Relaxed point defects in InSb (P63mc)

Each is one defect in a periodic cell, named by the atoms that it adds and removes. Nearby atoms may have rearranged, and its site needn't be the most stable one. Unless it was free, the lattice is the bulk crystal's, which may come from another functional.

One interstitial P atom (In24PSb24, charge +1), relaxed in r2SCAN+rVV10:
49
Lattice="9.195 0 -7.574 -4.5975 7.9631 -7.574 4.5975 7.9631 7.574" pbc="T T T"
In 2.442 9.311 -11.43
In 4.655 5.248 -11.306
Sb 2.292 9.209 -8.592
Sb 6.784 9.33 -8.604
Sb 4.563 5.222 -8.482
In 8.591 2.825 -7.77
In 2.276 6.578 -7.561
In 6.789 6.693 -7.598
In 4.493 10.598 -7.557
In 9.112 10.551 -7.615
In 6.834 14.439 -7.555
In 0.042 10.54 -7.533
P 8.338 3.177 -5.132
Sb 6.814 6.817 -4.769
Sb 9.276 10.599 -4.787
Sb -2.259 6.535 -4.738
Sb 2.393 6.628 -4.733
Sb 0.378 10.538 -4.693
Sb 4.758 10.736 -4.743
Sb 6.997 14.601 -4.734
Sb 4.609 2.616 -4.611
In 0.079 5.311 -3.83
In 9.002 5.372 -3.814
In -1.934 9.132 -3.797
In 0.118 13.195 -3.78
In 4.673 5.299 -3.749
In 2.642 9.237 -3.693
In 6.991 9.411 -3.727
In 4.663 13.367 -3.724
In 2.285 1.413 -3.604
Sb 9.071 5.271 -0.969
Sb -0.087 5.435 -1.02
Sb 11.164 9.1 -0.994
Sb -0.037 13.208 -0.963
Sb 4.58 5.245 -0.907
Sb 2.253 9.215 -0.891
Sb 6.749 9.292 -0.915
Sb 4.536 13.264 -0.896
Sb 2.075 1.397 -0.643
In 2.275 6.536 0.045
In 2.21 14.564 0.038
In 6.821 6.654 0.078
In 4.476 10.605 0.09
In 9.004 10.561 0.137
Sb 1.632 3.042 1.943
Sb 2.308 6.449 2.862
Sb 6.941 6.728 2.939
Sb 4.578 10.575 2.93
In 2.286 9.156 3.761

One interstitial P atom (In24PSb24, atomic moments summing to 0.5 μB), relaxed in r2SCAN+rVV10:
49
Lattice="9.195 0 -7.574 -4.5975 7.9631 -7.574 4.5975 7.9631 7.574" pbc="T T T"
In 4.659 5.284 -11.323
Sb 2.227 9.227 -8.588
Sb 4.556 5.239 -8.494
Sb 6.814 9.287 -8.496
In 8.728 2.742 -7.671
In 2.259 6.589 -7.575
In 6.821 6.63 -7.563
In 4.473 10.559 -7.574
In 9.131 10.579 -7.579
In 6.832 14.481 -7.586
In -0.044 10.551 -7.503
P 8.23 3.196 -5.116
Sb 9.313 10.619 -4.759
Sb 4.763 10.723 -4.762
Sb 6.98 14.606 -4.753
Sb 4.564 2.577 -4.671
Sb -2.25 6.58 -4.735
Sb 2.387 6.635 -4.741
Sb 6.813 6.79 -4.743
Sb 0.356 10.514 -4.678
In 6.986 1.349 -3.854
In 0.072 5.319 -3.817
In 4.652 5.25 -3.785
In 9.026 5.37 -3.797
In 7.008 9.404 -3.766
In 0.103 13.189 -3.8
In 4.641 13.362 -3.758
In -1.96 9.153 -3.686
In 2.64 9.242 -3.707
In 2.294 1.324 -3.597
Sb 9.094 5.237 -0.972
Sb -0.07 5.366 -0.997
Sb 11.226 9.149 -1.021
Sb 6.767 9.278 -0.957
Sb -0.031 13.227 -0.968
Sb 4.554 5.235 -0.936
Sb 2.249 9.216 -0.903
Sb 4.524 13.265 -0.923
Sb 2.079 1.404 -0.74
In 6.82 6.621 0.006
In 2.217 14.609 0.02
In 2.266 6.541 0.054
In 4.489 10.6 0.053
In 9.03 10.555 0.082
Sb 1.585 3.151 2.267
Sb 6.923 6.689 2.849
Sb 2.305 6.521 2.877
Sb 4.655 10.606 2.882
In 2.377 9.222 3.739

One interstitial B atom (BIn24Sb24, charge +3), relaxed in r2SCAN+rVV10:
49
Lattice="9.195 0 -7.574 -4.5975 7.9631 -7.574 4.5975 7.9631 7.574" pbc="T T T"
In 4.512 5.335 -11.279
In 2.397 9.206 -11.328
Sb 4.509 5.221 -8.484
Sb 2.218 9.278 -8.537
Sb 6.756 9.262 -8.52
In 8.912 2.82 -7.84
In 6.762 6.593 -7.576
In 2.275 6.652 -7.57
In 9.079 10.547 -7.579
In 4.474 10.636 -7.573
In 6.834 14.563 -7.548
B -3.044 8.827 -5.812
Sb 9.28 2.453 -4.963
Sb -2.51 6.8 -4.869
Sb 6.975 6.625 -4.764
Sb 2.369 6.717 -4.764
Sb 4.765 10.59 -4.768
Sb 9.28 10.691 -4.77
Sb 0.338 10.758 -4.777
Sb 4.77 2.725 -4.703
Sb 6.852 14.571 -4.742
In 0.028 5.464 -3.91
In 9.295 5.261 -3.827
In 4.656 5.383 -3.772
In 11.47 9.229 -3.794
In 7.064 9.291 -3.772
In 4.627 13.206 -3.754
In 2.524 9.317 -3.717
In -1.873 9.525 -3.665
Sb -0.106 5.472 -1.088
Sb 4.531 5.278 -0.96
Sb 9.142 5.286 -0.995
Sb 6.798 9.21 -0.951
Sb 11.313 9.22 -0.977
Sb -0.155 13.18 -0.991
Sb 2.242 9.318 -0.919
Sb 4.666 13.155 -0.937
Sb 2.104 1.231 -0.407
In 2.258 14.285 -0.173
In 2.248 6.647 -0.078
In 4.547 2.65 0.003
In 6.837 6.578 0.009
In 9.046 10.531 0.043
In 4.553 10.533 0.097
Sb 2.341 6.606 2.744
Sb 6.963 6.66 2.872
Sb 4.57 10.666 2.944
In 7.008 9.374 3.536
In 4.645 5.402 3.788

One interstitial B atom (BIn24Sb24, charge -1), loosely relaxed in r2SCAN+rVV10:
49
Lattice="9.195 0 -7.574 -4.5975 7.9631 -7.574 4.5975 7.9631 7.574" pbc="T T T"
Sb 2.213 9.233 -8.585
Sb 6.902 9.27 -8.582
Sb 4.511 5.251 -8.479
In 8.918 2.71 -7.691
In 4.535 10.568 -7.681
In 2.198 6.603 -7.584
In 6.861 6.588 -7.64
In 9.151 10.602 -7.597
In -0.001 10.612 -7.515
Sb -2.446 9.217 -7.421
B -2.99 8.958 -5.213
Sb 9.021 2.368 -4.861
Sb 4.421 2.589 -4.798
Sb 2.268 6.622 -4.759
Sb 7.001 6.563 -4.81
Sb -2.658 6.739 -4.794
Sb 4.775 10.57 -4.848
Sb 9.269 10.66 -4.785
Sb 0.678 10.983 -4.795
Sb 6.8 14.55 -4.796
In 9.273 5.063 -3.864
In 4.655 5.249 -3.948
In -0.203 5.486 -3.92
In 7.046 9.234 -3.858
In 4.467 13.245 -3.917
In 6.679 1.27 -3.83
In 2.594 9.218 -3.745
In -1.555 9.754 -3.71
In 9.032 13.242 -3.704
In 2.278 1.522 -3.081
Sb 4.559 5.231 -1.084
Sb -0.049 5.327 -1.09
Sb 11.372 9.206 -1.138
Sb -0.093 13.226 -1.088
Sb 4.574 13.179 -1.066
Sb 9.144 5.269 -1.021
Sb 6.823 9.21 -1.05
Sb 2.278 9.243 -0.944
In 2.281 6.549 -0.068
In 11.447 6.596 -0.052
In 6.814 6.563 -0.023
In 9.116 10.513 -0.042
In 4.574 10.565 0.01
In 2.238 14.337 -0.033
Sb 2.295 6.587 2.76
Sb 7.011 7.023 2.781
Sb 4.697 10.731 2.826
In 2.401 9.314 3.599
In 4.781 5.623 3.692

One interstitial B atom (BIn24Sb24, atomic moments summing to 0.5 μB), loosely relaxed in r2SCAN+rVV10:
49
Lattice="9.195 0 -7.574 -4.5975 7.9631 -7.574 4.5975 7.9631 7.574" pbc="T T T"
In 2.159 9.201 -11.366
Sb 6.883 9.265 -8.694
Sb 2.248 9.242 -8.563
Sb 4.523 5.241 -8.457
In 8.891 2.733 -7.751
In 4.569 10.566 -7.669
In 2.224 6.616 -7.565
In 6.846 6.622 -7.634
In 0.012 10.623 -7.553
In 9.12 10.573 -7.634
In 6.842 14.538 -7.596
B -3.007 8.945 -5.399
Sb 9.027 2.372 -4.941
Sb -2.673 6.74 -4.856
Sb 7.016 6.583 -4.804
Sb 4.791 10.559 -4.832
Sb 9.251 10.659 -4.81
Sb 0.681 10.969 -4.832
Sb 6.8 14.534 -4.767
Sb 4.522 2.656 -4.702
Sb 2.274 6.632 -4.743
In 9.271 5.052 -3.862
In 4.666 5.334 -3.878
In -0.207 5.546 -3.897
In -1.581 9.729 -3.85
In 7.058 9.239 -3.823
In 4.51 13.204 -3.843
In 2.601 9.228 -3.731
In 9.044 13.232 -3.691
In 2.286 1.505 -3.325
Sb -0.059 5.37 -1.075
Sb 11.318 9.193 -1.077
Sb -0.11 13.21 -1.073
Sb 4.573 5.275 -1.031
Sb 9.142 5.262 -1.011
Sb 6.822 9.217 -1
Sb 4.61 13.151 -1.002
Sb 2.287 9.267 -0.925
Sb 2.158 1.264 -0.085
In 2.273 6.578 -0.056
In 2.242 14.311 -0.071
In 6.845 6.582 0.009
In 9.079 10.519 0.032
In 4.585 10.539 0.09
Sb 2.277 6.587 2.768
Sb 6.999 6.923 2.852
Sb 4.617 10.745 2.922
In 4.722 5.573 3.713
In 2.326 9.284 3.667

One interstitial B atom (BIn24Sb24, charge +2, atomic moments summing to 0.5 μB), loosely relaxed in r2SCAN+rVV10:
49
Lattice="9.195 0 -7.574 -4.5975 7.9631 -7.574 4.5975 7.9631 7.574" pbc="T T T"
In 4.491 5.301 -11.262
In 2.32 9.191 -11.299
Sb 6.797 9.248 -8.594
Sb 4.543 5.241 -8.464
Sb 2.227 9.267 -8.512
In 8.907 2.773 -7.8
In 2.28 6.634 -7.554
In 6.83 6.6 -7.578
In 9.079 10.547 -7.599
In 4.518 10.608 -7.599
In 6.865 14.56 -7.572
B -3.058 8.868 -5.601
Sb 9.144 2.447 -4.943
Sb -2.583 6.724 -4.899
Sb 6.997 6.608 -4.758
Sb 4.779 10.586 -4.781
Sb 9.241 10.671 -4.781
Sb 0.436 10.835 -4.793
Sb 6.851 14.569 -4.756
Sb 4.744 2.744 -4.714
Sb 2.317 6.699 -4.744
In -0.094 5.57 -3.87
In 9.287 5.154 -3.826
In 4.64 5.409 -3.79
In 7.05 9.262 -3.758
In 4.627 13.213 -3.78
In 2.547 9.306 -3.724
In -1.783 9.567 -3.736
Sb -0.059 5.42 -1.057
Sb 4.565 5.272 -0.975
Sb 9.177 5.273 -0.989
Sb 11.323 9.209 -1.028
Sb -0.115 13.182 -1.012
Sb 4.676 13.154 -0.964
Sb 6.812 9.209 -0.933
Sb 2.25 9.297 -0.924
Sb 2.113 1.23 -0.19
In 2.283 14.298 -0.164
In 2.283 6.623 -0.063
In 4.544 2.643 0.005
In 6.869 6.556 0.003
In 9.082 10.537 0.023
In 4.548 10.541 0.083
Sb 2.288 6.608 2.754
Sb 6.953 6.684 2.865
Sb 4.525 10.761 2.926
In 6.948 9.426 3.377
In 2.272 9.248 3.731
In 4.616 5.457 3.777

One interstitial B atom (BIn48Sb48, charge +1), loosely relaxed in r2SCAN+rVV10:
97
Lattice="0 0 15.1479 13.7925 7.9631 0 0 15.9262 0" pbc="T T T"
In 2.302 6.628 0.023
In 6.891 6.638 0.024
In 4.579 10.592 0
In 6.888 14.599 0.012
In 11.469 14.585 0.002
In 9.194 18.567 0.024
B 0.014 15.909 2.44
Sb 4.663 2.709 2.798
Sb 2.287 6.59 2.845
Sb 11.696 6.759 2.795
Sb 13.762 10.394 2.788
Sb 4.51 10.628 2.828
Sb 9.063 10.681 2.812
Sb 11.469 14.508 2.831
Sb 6.844 14.631 2.836
Sb 2.103 14.678 2.789
Sb 13.765 18.449 2.808
Sb 6.962 6.668 2.851
Sb 9.242 18.606 2.85
In 4.633 5.344 3.794
In 2.269 9.228 3.827
In 6.801 9.318 3.806
In 13.777 13.167 3.805
In 4.518 13.3 3.806
In 9.116 13.305 3.829
In 11.465 17.155 3.803
In 6.913 17.285 3.798
In 9.276 21.27 3.818
In 2.43 1.405 3.874
In 11.297 9.389 3.866
In 13.77 21.03 3.87
Sb 4.591 5.305 6.622
Sb 2.284 9.278 6.646
Sb 6.88 9.286 6.632
Sb 4.589 13.255 6.63
Sb 9.178 13.262 6.647
Sb 13.776 13.267 6.63
Sb 6.888 17.245 6.624
Sb 11.483 17.236 6.629
Sb 9.177 21.218 6.638
Sb 2.306 1.33 6.679
Sb 11.475 9.28 6.669
Sb 13.78 21.22 6.676
In 4.622 2.667 7.605
In 2.297 6.623 7.59
In 6.885 6.637 7.586
In 4.586 10.601 7.599
In 9.176 10.611 7.605
In 13.786 10.629 7.592
In 2.313 14.585 7.596
In 6.886 14.597 7.589
In 11.477 14.591 7.597
In 9.192 18.561 7.59
In 13.779 18.558 7.604
In 11.462 22.539 7.601
Sb 4.601 2.66 10.428
Sb 2.286 6.614 10.418
Sb 6.893 6.638 10.417
Sb 11.473 6.627 10.427
Sb 4.576 10.615 10.424
Sb 9.176 10.617 10.427
Sb 13.777 10.615 10.42
Sb 2.293 14.594 10.423
Sb 6.869 14.603 10.415
Sb 11.479 14.583 10.423
Sb 9.193 18.579 10.419
Sb 13.779 18.567 10.425
In 2.286 1.329 11.349
In 13.773 21.226 11.348
In 4.591 5.314 11.37
In 9.17 5.299 11.393
In 2.275 9.264 11.361
In 6.868 9.29 11.365
In 11.47 9.285 11.356
In 4.575 13.263 11.389
In 9.156 13.273 11.359
In 13.769 13.26 11.386
In 11.475 17.234 11.367
In 6.891 17.252 11.367
Sb 2.3 1.327 14.178
Sb 4.594 5.317 14.199
Sb 2.285 9.267 14.189
Sb 6.875 9.277 14.194
Sb 11.469 9.293 14.184
Sb 4.587 13.254 14.223
Sb 9.169 13.269 14.186
Sb 13.781 13.274 14.221
Sb 6.898 17.244 14.196
Sb 11.47 17.234 14.196
Sb 9.177 21.222 14.23
Sb 13.775 21.209 14.175
In 11.502 6.641 15.101
In 9.172 10.618 15.13
In 13.788 10.599 15.095
In 2.273 14.597 15.092
In 4.607 18.584 15.116
In 13.781 18.557 15.125

One interstitial Ni atom (In24NiSb24, charge +2, atomic moments summing to 1.4 μB), loosely relaxed in r2SCAN+rVV10:
49
Lattice="9.195 0 -7.574 -4.5975 7.9631 -7.574 4.5975 7.9631 7.574" pbc="T T T"
Ni 4.653 7.985 -11.995
In 4.62 5.306 -11.282
In 2.306 9.285 -11.293
Sb 4.566 5.293 -8.479
Sb 2.286 9.293 -8.485
Sb 6.869 9.288 -8.487
In 2.272 6.635 -7.556
In 6.863 6.624 -7.563
In 4.58 10.621 -7.548
Sb 9.225 2.59 -4.863
Sb -2.333 6.697 -4.857
Sb 6.982 14.642 -4.859
Sb 4.663 2.669 -4.777
Sb 0.009 10.608 -4.792
Sb 9.23 10.667 -4.773
Sb 2.283 6.659 -4.731
Sb 6.913 6.651 -4.736
Sb 4.642 10.658 -4.725
In -0.018 5.306 -3.807
In 4.606 5.324 -3.812
In 9.204 5.261 -3.8
In 2.326 9.319 -3.804
In 6.954 9.315 -3.806
In 4.654 13.322 -3.791
In -2.235 9.316 -3.721
Sb 2.283 1.325 -1.057
Sb -0.015 13.24 -1.053
Sb -0.055 5.309 -0.979
Sb 4.566 5.294 -0.979
Sb 9.17 5.285 -0.974
Sb 2.268 9.283 -0.977
Sb 6.877 9.28 -0.976
Sb 11.462 9.272 -1.049
Sb 4.596 13.284 -0.969
In -0.031 2.618 -0.139
In 4.541 2.638 -0.053
In 2.263 6.617 -0.062
In 6.867 6.621 -0.061
In 11.498 6.617 -0.131
In 4.571 10.61 -0.069
In 2.251 14.599 -0.137
In -0.011 10.622 -0.028
In 9.188 10.567 -0.036
Sb 2.292 6.595 2.771
Sb 6.949 6.647 2.769
Sb 4.61 10.627 2.762
In 4.632 5.312 3.69
In 2.328 9.264 3.689
In 6.936 9.311 3.686

One interstitial Ni atom (In24NiSb24, charge +4, atomic moments summing to 1.4 μB), loosely relaxed in r2SCAN+rVV10:
49
Lattice="9.195 0 -7.574 -4.5975 7.9631 -7.574 4.5975 7.9631 7.574" pbc="T T T"
Ni 4.642 7.971 -12.008
In 4.621 5.268 -11.254
In 2.284 9.296 -11.267
In 6.942 9.305 -11.279
Sb 4.569 5.303 -8.467
Sb 2.289 9.294 -8.475
Sb 6.879 9.289 -8.482
In 6.875 6.634 -7.551
In 4.594 10.628 -7.554
In 2.279 6.644 -7.543
Sb 9.199 2.569 -4.882
Sb -2.356 6.669 -4.873
Sb 7.012 14.646 -4.877
Sb 4.653 2.649 -4.785
Sb 0.012 10.607 -4.797
Sb 9.21 10.657 -4.784
Sb 6.92 6.62 -4.737
Sb 2.29 6.656 -4.73
Sb 4.638 10.642 -4.739
In 9.22 5.249 -3.788
In -0.018 5.308 -3.781
In 4.598 5.301 -3.811
In 2.314 9.307 -3.791
In 6.939 9.282 -3.798
In 4.647 13.297 -3.788
Sb 2.285 1.34 -1.056
Sb 11.457 9.29 -1.065
Sb -0.011 13.254 -1.058
Sb -0.052 5.323 -0.972
Sb 4.571 5.299 -0.989
Sb 9.172 5.291 -0.974
Sb 2.272 9.292 -0.974
Sb 6.879 9.295 -0.979
Sb 4.601 13.295 -0.976
In 11.507 6.644 -0.152
In -0.027 2.634 -0.149
In 2.282 6.628 -0.062
In 6.87 6.635 -0.063
In 4.578 10.625 -0.063
In 2.263 14.618 -0.143
In 4.557 2.651 -0.048
In 0.001 10.64 -0.031
In 9.198 10.582 -0.033
Sb 2.301 6.601 2.762
Sb 6.951 6.64 2.76
Sb 4.598 10.64 2.76
In 4.624 5.303 3.695
In 2.312 9.262 3.684
In 6.911 9.295 3.693

One interstitial Ni atom (In24NiSb24, charge -2), relaxed in r2SCAN+rVV10:
49
Lattice="9.195 0 -7.574 -4.5975 7.9631 -7.574 4.5975 7.9631 7.574" pbc="T T T"
In 4.843 5.329 -11.298
Sb 2.361 9.19 -8.617
Sb 4.475 5.288 -8.495
Sb 6.924 9.284 -8.477
In 0.072 10.544 -7.656
In 6.813 14.355 -7.715
In 2.054 6.514 -7.649
In 6.77 6.625 -7.564
In 4.579 10.581 -7.561
In -3.707 7.355 -6.949
Ni 8.103 0.71 -6.178
Sb 7.154 14.537 -4.873
Sb 9.448 2.52 -4.841
Sb 4.651 2.686 -4.757
Sb -2.047 6.572 -4.764
Sb 2.406 6.671 -4.795
Sb 0.14 10.601 -4.8
Sb 7.004 6.645 -4.744
Sb 9.34 10.607 -4.672
Sb 4.709 10.699 -4.722
In 6.991 1.348 -3.89
In 9.26 5.172 -3.863
In 4.687 5.338 -3.818
In 2.439 9.315 -3.778
In 6.995 9.311 -3.786
In 0.16 13.251 -3.831
In 0.226 5.263 -3.71
In -2.081 9.191 -3.727
In 4.84 13.363 -3.632
Sb 2.429 1.187 -1.053
Sb 9.018 5.232 -1.036
Sb 4.529 5.264 -0.98
Sb 6.85 9.297 -0.951
Sb 0.012 13.132 -1.016
Sb -0.084 5.313 -0.904
Sb 2.355 9.237 -0.936
Sb 4.162 13.452 -0.862
Sb 11.481 9.183 -0.848
In 0.162 2.596 -0.122
In 4.591 10.78 -0.079
In 2.246 6.589 0.045
In 6.786 6.63 -0.012
In 9.183 10.579 -0.015
In 0.06 10.531 0.063
Sb 7.072 6.582 2.786
Sb 4.687 10.617 2.792
Sb 2.391 6.593 2.88
In 6.973 9.255 3.704
In 2.446 9.253 3.86

One interstitial Ni atom (In24NiSb24, charge -1, atomic moments summing to 0.7 μB), loosely relaxed in r2SCAN+rVV10:
49
Lattice="9.195 0 -7.574 -4.5975 7.9631 -7.574 4.5975 7.9631 7.574" pbc="T T T"
In 2.434 9.289 -11.378
In 4.812 5.318 -11.281
Sb 2.35 9.177 -8.551
Sb 4.469 5.268 -8.483
Sb 6.927 9.295 -8.457
In 6.768 14.355 -7.74
In 2.054 6.494 -7.623
In 6.753 6.63 -7.561
In 0.049 10.538 -7.617
In 4.582 10.577 -7.548
In -3.675 7.343 -6.957
Ni 8.073 0.765 -6.219
Sb 7.147 14.56 -4.884
Sb 9.421 2.539 -4.814
Sb 2.431 6.665 -4.787
Sb 0.116 10.589 -4.767
Sb 4.705 2.639 -4.749
Sb -2.084 6.572 -4.727
Sb 7.008 6.627 -4.745
Sb 9.339 10.612 -4.674
Sb 4.723 10.685 -4.717
In 9.294 5.213 -3.869
In 4.705 5.302 -3.809
In 2.436 9.313 -3.777
In 7.01 9.292 -3.789
In 0.184 13.254 -3.83
In 0.236 5.261 -3.742
In -2.108 9.192 -3.698
In 4.832 13.341 -3.643
Sb 2.388 1.217 -1.038
Sb 4.518 5.248 -0.977
Sb 8.99 5.216 -1.046
Sb 6.859 9.298 -0.959
Sb -0.018 13.157 -1.006
Sb -0.097 5.345 -0.93
Sb 2.359 9.246 -0.94
Sb 11.489 9.163 -0.921
Sb 4.162 13.469 -0.877
In 0.128 2.651 -0.139
In 4.598 10.79 -0.102
In 2.247 6.595 0.026
In 6.768 6.635 -0.027
In 9.203 10.554 -0.01
In 0.071 10.548 0.068
Sb 7.088 6.579 2.772
Sb 4.729 10.615 2.766
Sb 2.421 6.595 2.856
In 6.998 9.237 3.708
In 2.471 9.266 3.793

One interstitial Ni atom (In24NiSb24, charge +1, atomic moments summing to 0.8 μB), loosely relaxed in r2SCAN+rVV10:
49
Lattice="9.195 0 -7.574 -4.5975 7.9631 -7.574 4.5975 7.9631 7.574" pbc="T T T"
In 2.321 9.27 -11.359
In 4.58 5.343 -11.342
Sb 4.521 5.277 -8.518
Sb 2.266 9.26 -8.529
Sb 6.835 9.269 -8.465
In 9.108 2.581 -7.659
In 2.231 6.612 -7.565
In 6.826 6.573 -7.581
In 0.006 10.63 -7.556
In 4.523 10.609 -7.551
In 9.154 10.588 -7.567
Ni -2.999 8.878 -6.115
Sb 9.234 2.579 -4.79
Sb 6.955 6.623 -4.752
Sb 4.644 2.683 -4.733
Sb -2.329 6.713 -4.704
Sb 2.354 6.675 -4.741
Sb 4.676 10.63 -4.727
Sb 0.126 10.678 -4.727
Sb 9.237 10.66 -4.745
Sb 6.884 14.598 -4.744
In 4.649 5.334 -3.785
In 9.279 5.282 -3.823
In 0.055 5.364 -3.829
In 2.402 9.314 -3.764
In 6.979 9.288 -3.792
In -2.11 9.385 -3.668
In 4.627 13.271 -3.737
Sb 2.321 1.342 -0.979
Sb -0.066 5.268 -0.985
Sb 4.548 5.305 -0.961
Sb 9.126 5.272 -0.99
Sb 11.403 9.231 -0.97
Sb 6.84 9.281 -0.961
Sb -0.101 13.237 -0.971
Sb 2.247 9.26 -0.946
Sb 4.51 13.268 -0.906
In 2.226 6.594 -0.027
In 6.842 6.624 -0.027
In 11.4 6.585 0.003
In 4.532 10.584 0.014
In 9.13 10.585 0.008
In 2.161 14.541 0.01
Sb 2.339 6.65 2.801
Sb 6.952 6.633 2.81
Sb 4.606 10.644 2.851
In 6.939 9.291 3.695
In 4.648 5.37 3.777
In 2.314 9.297 3.779

One interstitial Ni atom (In24NiSb24, charge +3, atomic moments summing to 2 μB), loosely relaxed in r2SCAN+rVV10:
49
Lattice="9.195 0 -7.574 -4.5975 7.9631 -7.574 4.5975 7.9631 7.574" pbc="T T T"
Ni 4.639 7.981 -11.972
In 2.289 9.332 -11.252
In 6.949 9.319 -11.26
In 4.645 5.275 -11.246
Sb 2.276 9.285 -8.451
Sb 6.872 9.275 -8.456
Sb 4.572 5.292 -8.446
In 2.277 6.628 -7.526
In 6.873 6.615 -7.529
In 4.579 10.607 -7.531
Sb 9.194 2.6 -4.825
Sb -2.337 6.665 -4.825
Sb 9.209 10.652 -4.754
Sb 7 14.653 -4.82
Sb 4.636 2.666 -4.746
Sb 6.926 6.623 -4.704
Sb 2.303 6.668 -4.703
Sb 0.013 10.625 -4.749
Sb 4.641 10.646 -4.707
In 0.008 5.33 -3.75
In 4.61 5.317 -3.771
In 2.324 9.324 -3.767
In 6.944 9.288 -3.772
In 4.659 13.3 -3.755
In 9.241 5.284 -3.747
Sb 2.276 1.328 -1.004
Sb 11.451 9.281 -1.017
Sb -0.013 13.244 -1.015
Sb -0.044 5.306 -0.933
Sb 4.575 5.291 -0.943
Sb 9.179 5.282 -0.928
Sb 2.275 9.28 -0.942
Sb 6.877 9.28 -0.945
Sb 4.599 13.276 -0.936
In -0.041 2.618 -0.098
In 11.506 6.631 -0.1
In 2.26 14.597 -0.101
In 4.544 2.638 -0.006
In 2.276 6.616 -0.026
In 6.872 6.621 -0.023
In -0.007 10.62 -0.009
In 4.574 10.604 -0.022
In 9.183 10.572 -0.001
Sb 2.312 6.622 2.804
Sb 6.959 6.649 2.807
Sb 4.606 10.653 2.807
In 4.638 5.328 3.732
In 2.323 9.287 3.727
In 6.919 9.306 3.741

One interstitial Ni atom (In48NiSb48), relaxed in r2SCAN+rVV10:
97
Lattice="0 0 15.1479 13.7925 7.9631 0 0 15.9262 0" pbc="T T T"
In 2.296 6.62 0.004
In 6.895 6.661 0.002
In 0.009 10.608 0.006
In 4.584 10.614 0.008
In 9.197 10.624 0.005
In 6.884 14.602 0.004
In 11.483 14.581 0.01
In 4.655 18.612 0.026
In 9.22 18.563 0.002
Ni 1.562 16.822 1.439
Sb 0.013 2.566 2.835
Sb 2.322 6.637 2.833
Sb 11.465 6.618 2.825
Sb 6.909 6.67 2.833
Sb 0.022 10.627 2.837
Sb 4.596 10.636 2.837
Sb 9.214 10.631 2.836
Sb 2.229 14.65 2.835
Sb 6.91 14.618 2.832
Sb 11.512 14.588 2.838
Sb 9.23 18.572 2.834
Sb 4.666 2.694 2.856
In 0.025 5.263 3.725
In 4.569 13.318 3.722
In 4.621 5.339 3.807
In 9.169 5.295 3.79
In 2.3 9.29 3.797
In 6.899 9.321 3.793
In 11.477 9.254 3.795
In 9.194 13.276 3.797
In 11.52 17.244 3.793
In 6.932 17.261 3.807
In 13.751 21.241 3.797
In 2.392 1.382 3.883
Sb 4.583 5.303 6.634
Sb 2.288 9.273 6.628
Sb 6.878 9.284 6.623
Sb 11.467 9.269 6.622
Sb 4.575 13.265 6.569
Sb 9.177 13.266 6.626
Sb 13.778 13.251 6.572
Sb 6.887 17.237 6.634
Sb 11.483 17.236 6.623
Sb 9.172 21.219 6.62
Sb 13.763 21.217 6.623
Sb 2.282 17.24 6.676
In 2.274 6.615 7.577
In 6.888 6.632 7.586
In 4.586 10.625 7.572
In 9.182 10.611 7.574
In 13.758 10.621 7.57
In 2.289 14.56 7.569
In 6.869 14.58 7.577
In 11.497 14.579 7.571
In 4.603 18.579 7.597
In 9.192 18.569 7.585
In 13.785 18.564 7.577
In 11.474 22.546 7.582
Sb 4.593 2.652 10.434
Sb 2.284 6.626 10.411
Sb 6.896 6.64 10.415
Sb 11.479 6.627 10.41
Sb 0.003 10.609 10.406
Sb 4.594 10.633 10.409
Sb 9.188 10.624 10.403
Sb 13.762 10.626 10.406
Sb 2.291 14.571 10.405
Sb 6.881 14.592 10.41
Sb 11.504 14.59 10.408
Sb 9.198 18.578 10.415
In 2.257 1.307 11.307
In 4.585 5.314 11.365
In 9.178 5.301 11.379
In 2.295 9.283 11.36
In 6.883 9.297 11.362
In 11.465 9.278 11.359
In 4.582 13.274 11.406
In 9.185 13.275 11.358
In 13.783 13.264 11.406
In 6.892 17.244 11.366
In 11.49 17.244 11.363
In 13.767 21.222 11.36
Sb 2.384 1.375 14.165
Sb 4.604 5.326 14.194
Sb 2.291 9.272 14.191
Sb 6.89 9.31 14.192
Sb 11.472 9.273 14.184
Sb 13.781 13.225 14.238
Sb 4.553 13.285 14.238
Sb 9.175 13.27 14.19
Sb 6.917 17.25 14.195
Sb 11.509 17.233 14.194
Sb 9.174 21.221 14.206
Sb 13.767 21.218 14.185
In 0 2.59 15.131
In 2.243 14.625 15.13
In 11.482 22.552 15.144

One interstitial Co atom (CoIn24Sb24, charge +3, atomic moments summing to 1.9 μB), loosely relaxed in r2SCAN+rVV10:
49
Lattice="9.195 0 -7.574 -4.5975 7.9631 -7.574 4.5975 7.9631 7.574" pbc="T T T"
Co 4.661 7.982 -11.95
In 4.642 5.222 -11.231
In 2.258 9.316 -11.239
Sb 6.894 9.272 -8.457
Sb 4.595 5.291 -8.444
Sb 2.313 9.282 -8.449
In 2.303 6.628 -7.504
In 6.903 6.614 -7.509
In 4.615 10.619 -7.508
Sb 9.222 2.609 -4.823
Sb 4.65 2.672 -4.761
Sb -2.303 6.657 -4.818
Sb 0.053 10.615 -4.769
Sb 9.238 10.621 -4.761
Sb 7.01 14.631 -4.816
Sb 6.937 6.625 -4.704
Sb 2.311 6.654 -4.699
Sb 4.664 10.639 -4.701
In 4.615 5.313 -3.754
In 6.955 9.284 -3.754
In 0.015 5.291 -3.735
In 9.236 5.282 -3.731
In -2.198 9.325 -3.675
In 2.339 9.303 -3.747
In 4.638 13.29 -3.734
Sb 2.306 1.317 -1.023
Sb 11.486 9.272 -1.021
Sb 0.012 13.238 -1.018
Sb -0.024 5.297 -0.93
Sb 4.6 5.285 -0.945
Sb 9.207 5.28 -0.926
Sb 2.292 9.277 -0.941
Sb 6.903 9.276 -0.945
Sb 4.626 13.27 -0.931
In 0.001 2.609 -0.097
In 11.538 6.628 -0.088
In 2.292 14.595 -0.099
In 4.572 2.634 -0.013
In 2.303 6.616 -0.023
In 6.902 6.622 -0.018
In 0.014 10.624 0.001
In 4.601 10.6 -0.02
In 9.218 10.567 0
Sb 2.327 6.593 2.792
Sb 6.972 6.647 2.794
Sb 4.621 10.633 2.794
In 4.649 5.311 3.741
In 2.341 9.249 3.734
In 6.925 9.3 3.734
